Relaxed structures: Fm-3m MgO(100) on R-3m CuGaO2(01-12)

2 cells of MgO(100) on 1 of CuGaO2(01-12), with [011] along [2-1-10]; the film is strained by +1.0% and +0.0% in the plane and +0.0% along its normal. The learned potential PET-MAD placed the film on the substrate, for up to three pairs of terminations. DFT then relaxed up to 6 Å on each side of the interface, with the rest of the substrate held and the rest of the film rigid, and the same atoms of each slab alone.

The slab of R-3m CuGaO2(01-12) alone (9 Cu, 9 Ga and 18 O atoms), relaxed in r2SCAN+rVV10:
36
Lattice="2.96 0 0 0 5.9763 0 0 0 34.56" pbc="T T F"
O 2.959 1.851 6.96
Cu 0.001 0.082 7.53
Ga 1.479 2.864 7.547
O 0.001 4.229 7.915
O 1.481 2.615 9.464
Ga 0 3.848 9.899
Cu 1.483 0.838 9.965
O 1.481 5.037 10.438
O 0 3.352 11.837
Cu 0 1.578 12.367
Ga 1.48 4.566 12.367
O 0 5.78 12.896
O 1.48 4.085 14.294
Cu 1.48 2.311 14.823
Ga 0 5.299 14.823
O 1.48 0.537 15.352
O 0 4.818 16.75
Ga 1.48 0.056 17.279
Cu 0 3.044 17.279
O 0 1.27 17.809
O 1.48 5.551 19.206
Ga 0 0.789 19.736
Cu 1.48 3.777 19.736
O 1.48 2.003 20.265
O 0 0.308 21.663
Ga 1.48 1.522 22.192
Cu 0 4.51 22.192
O 0 2.73 22.715
O 1.48 1.052 24.125
Cu 1.48 5.25 24.591
Ga 0 2.244 24.653
O 1.48 3.477 25.096
O 0 1.857 26.642
Cu 2.96 0.03 27.025
Ga 1.48 3.222 27.009
O 2.96 4.24 27.585
